Relaxed crystal structures

Ba2TaO5 (Immm), relaxed in r2SCAN:
{"group": "Immm", "cell": {"a": 4.074, "b": 7.265, "c": 10.926}, "sites": [["Ba", "4i", 0, 0, 0.2558], ["Ta", "2b", 0, 0.5, 0.5], ["O", "2a", 0, 0, 0], ["O", "8l", 0, 0.3205, 0.3643]]}

Ba2TaO5 (P1), relaxed in r2SCAN:
{"group": "P1", "cell": {"a": 6.081, "b": 6.045, "c": 8.047, "alpha": 89.3, "beta": 91.45, "gamma": 118.04}, "sites": [["Ba", "1a", 0, 0.99, 0.995], ["Ba", "1a", -0.0169, 0.9745, 0.4991], ["Ba", "1a", 0.3118, 0.6328, 0.7691], ["Ba", "1a", 0.6887, 0.3496, 0.2252], ["Ta", "1a", 0.3635, 0.6951, 0.3301], ["Ta", "1a", 0.6373, 0.302, 0.6709], ["O", "1a", 0.4328, -0.0489, 0.501], ["O", "1a", -0.0824, 0.4108, 0.5197], ["O", "1a", 0.4991, 0.5179, 0.4796], ["O", "1a", 0.3208, 0.4612, 0.1123], ["O", "1a", 0.1311, 0.3267, 0.2384], ["O", "1a", 0.6569, 0.9034, 0.2231], ["O", "1a", 0.1174, 0.7708, 0.2314], ["O", "1a", 0.7902, 0.595, 0.8004], ["O", "1a", 0.3002, 0.1904, 0.747], ["O", "1a", 0.7112, 0.0909, 0.8048]]}

Ba2TaO5 (P1), relaxed in r2SCAN:
{"group": "P1", "cell": {"a": 10.459, "b": 10.484, "c": 8.462, "alpha": 90.53, "beta": 89.64, "gamma": 120.71}, "sites": [["Ba", "1a", 0.023, 0.692, 0.248], ["Ba", "1a", 0.337, 0.3647, 0.2512], ["Ba", "1a", 0.6641, 0.9961, 0.2474], ["Ba", "1a", 0.678, 0.033, 0.7432], ["Ba", "1a", 0.3629, 0.3616, 0.7365], ["Ba", "1a", 0.9842, 0.6685, 0.7431], ["Ba", "1a", 0.3291, 0.0298, 0.4892], ["Ba", "1a", 0.0172, 0.3361, 0.5015], ["Ba", "1a", 0.6861, 0.6965, 0.4954], ["Ba", "1a", 0.3525, 0.0252, 0.0052], ["Ba", "1a", 0.0074, 0.3531, -0.0022], ["Ba", "1a", 0.6661, 0.6766, -0.0039], ["Ta", "1a", 0.0068, 0.0147, 0.3229], ["Ta", "1a", 0.0025, 0.0204, 0.6774], ["Ta", "1a", 0.3392, 0.6881, 0.0699], ["Ta", "1a", 0.3475, 0.6855, 0.4264], ["Ta", "1a", 0.6776, 0.3522, 0.9187], ["Ta", "1a", 0.6746, 0.3585, 0.5606], ["O", "1a", 0.8656, 0.0171, 0.4995], ["O", "1a", 0.0012, 0.8737, 0.4954], ["O", "1a", 0.1573, 0.1626, 0.5137], ["O", "1a", 0.1812, 0.0299, 0.2312], ["O", "1a", 1.0069, 0.1816, 0.2314], ["O", "1a", 0.8481, 0.8501, 0.2173], ["O", "1a", 0.9826, 0.1809, 0.7644], ["O", "1a", 0.8354, 0.8543, 0.7713], ["O", "1a", 0.1606, 0.088, 0.8549], ["O", "1a", 0.1626, 0.9696, 0.7609], ["O", "1a", 0.1868, 0.5499, 0.2603], ["O", "1a", 0.4833, 0.6787, 0.246], ["O", "1a", 0.3588, 0.8419, 0.2426], ["O", "1a", 0.5132, 0.8338, 0.9663], ["O", "1a", 0.1824, 0.7011, 0.9775], ["O", "1a", 0.3139, 0.5085, 0.9798], ["O", "1a", 0.3619, 0.5268, 0.5112], ["O", "1a", 0.5143, 0.8492, 0.5182], ["O", "1a", 0.1916, 0.6214, 0.6047], ["O", "1a", 0.1933, 0.7413, 0.5149], ["O", "1a", 0.5333, 0.1999, 0.7267], ["O", "1a", 0.67, 0.4965, 0.7405], ["O", "1a", 0.8258, 0.3664, 0.7474], ["O", "1a", 0.8269, 0.523, 0.0239], ["O", "1a", 0.6822, 0.1917, 0.0142], ["O", "1a", 0.5027, 0.337, 0.0099], ["O", "1a", 0.5207, 0.3795, 0.4708], ["O", "1a", 0.8426, 0.5195, 0.4685], ["O", "1a", 0.6092, 0.2016, 0.382], ["O", "1a", 0.7259, 0.1997, 0.4758]]}

Ba2TaO5 (P-1), relaxed in r2SCAN:
{"group": "P-1", "cell": {"a": 5.931, "b": 5.957, "c": 40.392, "alpha": 85.73, "beta": 94.43, "gamma": 119.74}, "sites": [["Ba", "2i", 0.3405, 0.6608, 0.0198], ["Ba", "2i", 0.6955, 0.3086, 0.0831], ["Ba", "2i", 0.0544, 0.9573, 0.1464], ["Ba", "2i", 0.4135, 0.6111, 0.2041], ["Ba", "2i", 0.1431, 0.9755, 0.2526], ["Ba", "2i", 0.7861, 0.2525, 0.2823], ["Ba", "2i", 0.4622, 0.5821, 0.3325], ["Ba", "2i", 0.8021, 0.2153, 0.3864], ["Ba", "2i", 0.4826, 0.53, 0.4363], ["Ba", "2i", 0.8404, 0.1789, 0.49], ["Ta", "2i", 0.0174, 0.9815, 0.0537], ["Ta", "2i", 0.3724, 0.6291, 0.1141], ["Ta", "2i", 0.7249, 0.2609, 0.1747], ["Ta", "2i", 0.1358, 0.918, 0.3479], ["Ta", "2i", 0.1409, 0.8638, 0.421], ["O", "2i", 0.856, 0.6708, 0.0326], ["O", "2i", 0.3327, 0.1586, 0.0332], ["O", "2i", 0.8465, 0.1485, 0.0329], ["O", "2i", 0.1933, 0.3207, 0.0895], ["O", "2i", 0.6831, 0.8042, 0.0883], ["O", "2i", 0.2003, 0.8142, 0.09], ["O", "2i", 0.5667, 0.9742, 0.144], ["O", "2i", 0.0603, 0.4808, 0.1462], ["O", "2i", 0.548, 0.4749, 0.1443], ["O", "2i", 0.4247, 0.1265, 0.1988], ["O", "2i", 0.8967, 0.1244, 0.2023], ["O", "2i", 0.7956, 0.5538, 0.2331], ["O", "2i", 0.909, 0.6074, 0.2005], ["O", "2i", 0.463, 0.7556, 0.2671], ["O", "2i", 0.3149, 0.4686, 0.2677], ["O", "2i", 0.9692, 0.6581, 0.3165], ["O", "2i", 0.4615, 0.1096, 0.328], ["O", "2i", 0.9946, 0.1305, 0.3313], ["O", "2i", 0.3001, 0.1806, 0.3887], ["O", "2i", 0.8438, 0.7439, 0.3825], ["O", "2i", 0.2787, 0.7352, 0.3826], ["O", "2i", 0.9742, 0.5218, 0.441], ["O", "2i", 0.4502, -0.0159, 0.4486], ["O", "2i", 0.9749, -0.001, 0.4443], ["O", "2i", 0.6445, 0.5698, 0.5]]}

Ba2TaO5 (P-1), relaxed in r2SCAN:
{"group": "P-1", "cell": {"a": 6.034, "b": 5.992, "c": 39.835, "alpha": 86.65, "beta": 94.69, "gamma": 119.61}, "sites": [["Ba", "2i", 0.6765, 0.3307, 0.0188], ["Ba", "2i", 0.3712, 0.6544, 0.086], ["Ba", "2i", 0.0532, 0.9728, 0.1479], ["Ba", "2i", 0.3948, 0.6084, 0.1994], ["Ba", "2i", 0.1166, 0.9415, 0.255], ["Ba", "2i", 0.7661, 0.2195, 0.28], ["Ba", "2i", 0.4492, 0.5553, 0.3312], ["Ba", "2i", 0.7962, 0.1993, 0.3848], ["Ba", "2i", 0.4806, 0.5216, 0.4357], ["Ba", "2i", 0.8398, 0.1766, 0.4897], ["Ta", "2i", 0.0227, 0.9923, 0.0537], ["Ta", "2i", 0.7166, 0.3169, 0.1126], ["Ta", "2i", 0.7132, 0.2642, 0.1855], ["Ta", "2i", 0.1247, 0.8927, 0.3469], ["Ta", "2i", 0.1344, 0.8502, 0.4208], ["O", "2i", 0.1653, 0.316, 0.0333], ["O", "2i", 0.6948, 0.8259, 0.033], ["O", "2i", 0.1811, 0.8391, 0.0338], ["O", "2i", 0.8714, 0.6498, 0.09], ["O", "2i", 0.3704, 0.1583, 0.0903], ["O", "2i", 0.8569, 0.1477, 0.0884], ["O", "2i", 0.5785, 1.0084, 0.1477], ["O", "2i", 0.0081, 0.4265, 0.1477], ["O", "2i", 0.5897, 0.4538, 0.1492], ["O", "2i", 0.3884, 0.0759, 0.2032], ["O", "2i", 0.8863, 0.1116, 0.2095], ["O", "2i", 0.7579, 0.507, 0.2263], ["O", "2i", 0.9645, 0.6293, 0.2033], ["O", "2i", 0.4604, 0.7256, 0.2666], ["O", "2i", 0.3133, 0.441, 0.2658], ["O", "2i", 0.9574, 0.6205, 0.3163], ["O", "2i", 0.4427, 0.0746, 0.3263], ["O", "2i", 0.9832, 0.0978, 0.3284], ["O", "2i", 0.2894, 0.1603, 0.3877], ["O", "2i", 0.8387, 0.7287, 0.3815], ["O", "2i", 0.2671, 0.7148, 0.3824], ["O", "2i", 0.967, 0.5126, 0.4406], ["O", "2i", 0.4402, 0.9731, 0.449], ["O", "2i", 0.9709, 0.9893, 0.4438], ["O", "2i", 0.6425, 0.5691, 0.5002]]}

Ba2TaO5 (P21), relaxed in r2SCAN:
{"group": "P2_1", "cell": {"a": 5.992, "b": 41.33, "c": 5.987, "beta": 120.07}, "sites": [["Ba", "2a", 0.012, 0.998, 0.0042], ["Ba", "2a", 0.6818, 0.0627, 0.3386], ["Ba", "2a", 0.0141, 0.1055, 0.0048], ["Ba", "2a", 0.6811, 0.1671, 0.3425], ["Ba", "2a", 0.3448, 0.223, 0.6769], ["Ba", "2a", 0.6858, 0.2712, 0.3505], ["Ba", "2a", -0.0012, 0.2919, 0.0054], ["Ba", "2a", 0.3358, 0.3436, 0.6702], ["Ba", "2a", -0.0085, 0.3947, -0.0016], ["Ba", "2a", 0.3248, 0.4382, 0.6658], ["Ta", "2a", 0.3474, 0.0712, 0.6704], ["Ta", "2a", 0.3485, 0.1418, 0.6753], ["Ta", "2a", 0.0115, 0.2, 0.008], ["Ta", "2a", 0.6739, 0.3569, 0.3371], ["Ta", "2a", 0.6545, 0.4291, 0.3308], ["O", "2a", 0.7258, 0.0011, 0.2565], ["O", "2a", 0.6002, 1.0011, 0.3876], ["O", "2a", 0.1691, 0.0541, 0.3406], ["O", "2a", 0.6738, 0.0534, 0.817], ["O", "2a", 0.195, 0.0525, 0.8425], ["O", "2a", 0.4998, 0.1105, 0.9653], ["O", "2a", 0.0518, 0.1116, 0.5331], ["O", "2a", 0.4847, 0.1115, 0.5166], ["O", "2a", 0.1832, 0.1685, 0.3479], ["O", "2a", 0.6819, 0.1669, 0.8397], ["O", "2a", 0.1928, 0.1677, 0.8504], ["O", "2a", 0.8546, 0.2218, 0.6883], ["O", "2a", 0.3156, 0.2254, 0.1613], ["O", "2a", 0.8428, 0.2225, 0.1538], ["O", "2a", 0.4851, 0.2814, 0.7146], ["O", "2a", 0.1974, 0.2815, 0.5703], ["O", "2a", 0.8626, 0.3339, 0.6546], ["O", "2a", 0.3846, 0.3276, 0.1994], ["O", "2a", 0.8282, 0.3356, 0.1633], ["O", "2a", 0.495, 0.3908, 0.0396], ["O", "2a", 0.9552, 0.3926, 0.4617], ["O", "2a", 0.5288, 0.3896, 0.493], ["O", "2a", 0.8333, 0.448, 0.6581], ["O", "2a", 0.3244, 0.4472, 0.1933], ["O", "2a", 0.7874, 0.4498, 0.1449]]}

Ba2TaO5 (P-1), relaxed in r2SCAN:
{"group": "P-1", "cell": {"a": 5.982, "b": 5.971, "c": 41.999, "alpha": 90.41, "beta": 89.54, "gamma": 120.02}, "sites": [["Ba", "2i", 0.6659, 0.3339, 0.0178], ["Ba", "2i", 0.3292, 0.669, 0.0818], ["Ba", "2i", 0.0005, 0.0075, 0.1413], ["Ba", "2i", 0.3388, 0.6793, 0.1887], ["Ba", "2i", -0.0018, 0.0143, 0.2413], ["Ba", "2i", 0.6854, 0.3583, 0.2604], ["Ba", "2i", 0.3432, 0.689, 0.3111], ["Ba", "2i", 0.6802, 0.3597, 0.3602], ["Ba", "2i", 0.3477, 0.6941, 0.4075], ["Ba", "2i", 0.6842, 0.3684, 0.4592], ["Ta", "2i", -0.0038, 0.0009, 0.0511], ["Ta", "2i", 0.6628, 0.337, 0.1069], ["Ta", "2i", 0.6771, 0.3478, 0.1759], ["Ta", "2i", 0.0077, 0.0229, 0.3262], ["Ta", "2i", 0.0145, 0.0266, 0.3966], ["O", "2i", 0.1583, 0.3243, 0.032], ["O", "2i", 0.6767, 0.8382, 0.0313], ["O", "2i", 0.1618, 0.8414, 0.032], ["O", "2i", 0.8238, 0.6665, 0.0849], ["O", "2i", 0.3272, 0.1703, 0.0859], ["O", "2i", 0.8211, 0.1655, 0.0847], ["O", "2i", 0.5175, 0.0504, 0.1412], ["O", "2i", 0.9603, 0.4858, 0.1389], ["O", "2i", 0.522, 0.4862, 0.1415], ["O", "2i", 0.8526, 0.6741, 0.1962], ["O", "2i", 0.3763, 0.1995, 0.2019], ["O", "2i", 0.8461, 0.1906, 0.1958], ["O", "2i", 0.4861, 0.7483, 0.2503], ["O", "2i", 0.1984, 0.6035, 0.2501], ["O", "2i", 0.8608, 0.7006, 0.3047], ["O", "2i", 0.3123, 0.195, 0.3006], ["O", "2i", 0.8218, 0.1595, 0.3053], ["O", "2i", 0.1391, 0.3203, 0.3608], ["O", "2i", 0.7191, 0.8562, 0.3616], ["O", "2i", 0.1864, 0.9063, 0.36], ["O", "2i", 0.8908, 0.701, 0.4157], ["O", "2i", 0.338, 0.2228, 0.4167], ["O", "2i", 0.8179, 0.1509, 0.4175], ["O", "2i", 0.4642, 0.6955, 0.4749], ["O", "2i", 0.239, 0.6905, 0.475]]}

Ba2TaO5 (P1), relaxed in r2SCAN:
{"group": "P1", "cell": {"a": 5.925, "b": 5.908, "c": 42.172, "alpha": 93.57, "beta": 86.05, "gamma": 119.96}, "sites": [["Ba", "1a", 0.327, 0.673, 0.0192], ["Ba", "1a", 0.6379, 0.3557, 0.0808], ["Ba", "1a", 0.9511, 0.0389, 0.1411], ["Ba", "1a", 0.268, 0.7198, 0.1918], ["Ba", "1a", 0.9119, 0.0624, 0.2382], ["Ba", "1a", 0.5853, 0.4077, 0.2582], ["Ba", "1a", 0.2251, 0.7512, 0.3115], ["Ba", "1a", 0.5441, 0.4319, 0.3598], ["Ba", "1a", 0.1914, 0.7773, 0.409], ["Ba", "1a", 0.5138, 0.4604, 0.4607], ["Ba", "1a", 0.8248, 0.1248, 0.4799], ["Ba", "1a", 0.1461, 0.8082, 0.5314], ["Ba", "1a", 0.7899, 0.1522, 0.5804], ["Ba", "1a", 0.1029, 0.8312, 0.6285], ["Ba", "1a", 0.7464, 0.1724, 0.6798], ["Ba", "1a", 0.0875, 0.9416, 0.7643], ["Ba", "1a", 0.7364, 0.2842, 0.8094], ["Ba", "1a", 0.0514, 0.9645, 0.8604], ["Ba", "1a", 0.3633, 0.6473, 0.92], ["Ba", "1a", 0.6742, 0.3299, 0.9815], ["Ta", "1a", 0.9824, 0.0153, 0.052], ["Ta", "1a", 0.294, 0.6966, 0.1098], ["Ta", "1a", 0.6092, 0.3805, 0.1695], ["Ta", "1a", 0.8848, 0.0866, 0.3245], ["Ta", "1a", 0.8618, 0.1062, 0.3946], ["Ta", "1a", 0.476, 0.479, 0.5462], ["Ta", "1a", 0.441, 0.4955, 0.6165], ["Ta", "1a", 0.3952, 0.6228, 0.8307], ["Ta", "1a", 0.7072, 0.3066, 0.8911], ["Ta", "1a", 0.0189, 0.9878, 0.949], ["O", "1a", 0.827, 0.6865, 0.0322], ["O", "1a", 0.311, 0.1709, 0.032], ["O", "1a", 0.8271, 0.171, 0.0322], ["O", "1a", 0.1408, 0.364, 0.0862], ["O", "1a", 0.6306, 0.8545, 0.0867], ["O", "1a", 0.1411, 0.8545, 0.0861], ["O", "1a", 0.4446, 0.0335, 0.1399], ["O", "1a", 0.9523, 0.5386, 0.1392], ["O", "1a", 0.4447, 0.5367, 0.1399], ["O", "1a", 0.7599, 0.702, 0.1938], ["O", "1a", 0.2947, 0.235, 0.1963], ["O", "1a", 0.7595, 0.2311, 0.1938], ["O", "1a", 0.3933, 0.808, 0.2513], ["O", "1a", 0.103, 0.663, 0.2508], ["O", "1a", 0.7242, 0.7537, 0.304], ["O", "1a", 0.2001, 0.2317, 0.299], ["O", "1a", 0.7258, 0.241, 0.3038], ["O", "1a", 0.032, 0.3944, 0.3596], ["O", "1a", 0.5797, 0.9507, 0.3599], ["O", "1a", 0.0297, 0.9548, 0.3597], ["O", "1a", 0.6881, 0.7874, 0.4159], ["O", "1a", 0.1624, 0.2671, 0.4196], ["O", "1a", 0.6917, 0.2746, 0.4157], ["O", "1a", 0.3147, 0.8697, 0.47], ["O", "1a", 0.0251, 0.7247, 0.4706], ["O", "1a", 0.6386, 0.7975, 0.5247], ["O", "1a", 0.1796, 0.3039, 0.5206], ["O", "1a", 0.665, 0.3281, 0.5254], ["O", "1a", 0.3241, 0.189, 0.581], ["O", "1a", 0.7533, 0.6517, 0.5817], ["O", "1a", 0.2877, 0.6123, 0.5801], ["O", "1a", 0.5628, 0.8298, 0.6358], ["O", "1a", 0.1076, 0.3099, 0.637], ["O", "1a", 0.6259, 0.3724, 0.6378], ["O", "1a", 0.1869, 0.8544, 0.6974], ["O", "1a", 0.9609, 0.8518, 0.6974], ["O", "1a", 0.8762, 0.2736, 0.7445], ["O", "1a", 0.6461, 0.2641, 0.7444], ["O", "1a", 0.2438, 0.2969, 0.8079], ["O", "1a", 0.72, 0.7742, 0.8071], ["O", "1a", 0.2443, 0.7746, 0.8072], ["O", "1a", 0.5552, 0.9725, 0.861], ["O", "1a", 0.0457, 0.4636, 0.8613], ["O", "1a", 0.5556, 0.464, 0.8613], ["O", "1a", 0.8619, 0.6394, 0.915], ["O", "1a", 0.3725, 0.1492, 0.9148], ["O", "1a", 0.8617, 0.1484, 0.9148], ["O", "1a", 0.1732, 0.3166, 0.9688], ["O", "1a", 0.6896, 0.8322, 0.9689], ["O", "1a", 0.1734, 0.8318, 0.9689]]}

Ba2TaO5 (Pnma), relaxed in r2SCAN:
{"group": "Pnma", "cell": {"a": 23.635, "b": 5.783, "c": 7.296}, "sites": [["Ba", "4c", 0.0394, 0.25, 0.3276], ["Ba", "4c", 0.1732, 0.25, 0.6722], ["Ba", "4c", 0.2169, 0.25, 0.2013], ["Ba", "4c", 0.3839, 0.25, 0.5147], ["Ta", "4c", 0.035, 0.25, 0.8315], ["Ta", "4c", 0.3911, 0.25, 0.0027], ["O", "4a", 0, 0, 0], ["O", "4c", 0.1042, 0.25, 0.9707], ["O", "4c", 0.3336, 0.25, 0.1812], ["O", "4c", 0.4641, 0.25, 0.8286], ["O", "8d", 0.0642, 0.0024, 0.6698], ["O", "8d", 0.1369, 0.5032, 0.3628], ["O", "8d", 0.2292, 0.6229, 0.0126]]}

Ba4Ta2O9 (Pnma), no spin, relaxed in r2SCAN:
{"group": "Pnma", "cell": {"a": 23.576, "b": 5.722, "c": 7.278}, "sites": [["Ba", "4c", 0.0396, 0.25, 0.3263], ["Ba", "4c", 0.172, 0.25, 0.669], ["Ba", "4c", 0.2211, 0.25, 0.2077], ["Ba", "4c", 0.3793, 0.25, 0.5197], ["Ta", "4c", 0.0351, 0.25, 0.8333], ["Ta", "4c", 0.3913, 0.25, 0.0017], ["O", "4a", 0, 0, 0], ["O", "4c", 0.1042, 0.25, 0.9735], ["O", "4c", 0.3332, 0.25, 0.1824], ["O", "4c", 0.4631, 0.25, 0.8277], ["O", "8d", 0.064, 0.0021, 0.6681], ["O", "8d", 0.1386, 0.5022, 0.3629], ["O", "4c", 0.268, 0.25, 0.5343]]}
